Relaxed structures from a DFT study of a free-standing (001) film of 12 cation layers cut from tetragonal (P42/nmc) ZrO2; indexed on a 3.6 × 3.6 × 5.2 Å cell, bare

They can include metastable forms, forms that only their symmetry keeps from distorting, and reference structures, such as a clean host or a free molecule. Many lattices were held, and may come from another functional. Learned potentials proposed many of the starting structures, and made any amorphous part.

A film (48 O and 24 Zr atoms), relaxed in r2SCAN+rVV10:
72
Lattice="5.0837 0 0 0 5.0837 0 0 0 44.7" pbc="T T F"
O 1.253 1.303 7.004
O 3.794 3.844 7.004
Zr 2.523 0.031 7.943
Zr 5.065 2.573 7.943
O 3.794 1.302 8.881
O 1.252 3.844 8.881
O 1.251 1.302 9.617
O 3.793 3.844 9.617
Zr 5.063 0.032 10.591
Zr 2.521 2.574 10.591
O 3.793 1.304 11.591
O 1.251 3.846 11.591
O 1.251 1.304 12.208
O 3.793 3.846 12.208
Zr 2.519 0.03 13.217
Zr 5.061 2.572 13.217
O 3.792 1.3 14.238
O 1.25 3.842 14.238
O 1.251 1.299 14.806
O 3.793 3.841 14.806
Zr 5.067 0.025 15.83
Zr 2.525 2.567 15.83
O 3.796 1.297 16.86
O 1.254 3.839 16.86
O 1.254 1.296 17.409
O 3.796 3.838 17.409
Zr 2.522 0.024 18.44
Zr 5.064 2.565 18.44
O 3.797 1.291 19.473
O 1.256 3.833 19.473
O 1.256 1.29 20.013
O 3.798 3.832 20.013
Zr 5.069 0.019 21.046
Zr 2.527 2.561 21.046
O 3.798 1.29 22.081
O 1.256 3.832 22.081
O 1.256 1.29 22.62
O 3.798 3.832 22.62
Zr 2.526 0.018 23.654
Zr 5.068 2.56 23.654
O 3.797 1.29 24.688
O 1.255 3.831 24.688
O 1.254 1.29 25.228
O 3.796 3.832 25.228
Zr 5.064 0.022 26.261
Zr 2.522 2.564 26.261
O 3.794 1.294 27.292
O 1.252 3.836 27.292
O 1.252 1.294 27.84
O 3.794 3.836 27.84
Zr 2.522 0.021 28.87
Zr 5.064 2.563 28.87
O 3.79 1.295 29.894
O 1.248 3.837 29.894
O 1.247 1.296 30.462
O 3.789 3.838 30.462
Zr 5.059 0.026 31.483
Zr 2.517 2.567 31.483
O 3.788 1.297 32.493
O 1.247 3.838 32.493
O 1.246 1.296 33.109
O 3.788 3.838 33.109
Zr 2.515 0.023 34.11
Zr 5.057 2.565 34.109
O 3.788 1.292 35.083
O 1.246 3.834 35.083
O 1.248 1.29 35.819
O 3.79 3.832 35.819
Zr 5.064 0.016 36.757
Zr 2.522 2.558 36.757
O 3.792 1.288 37.696
O 1.25 3.83 37.696
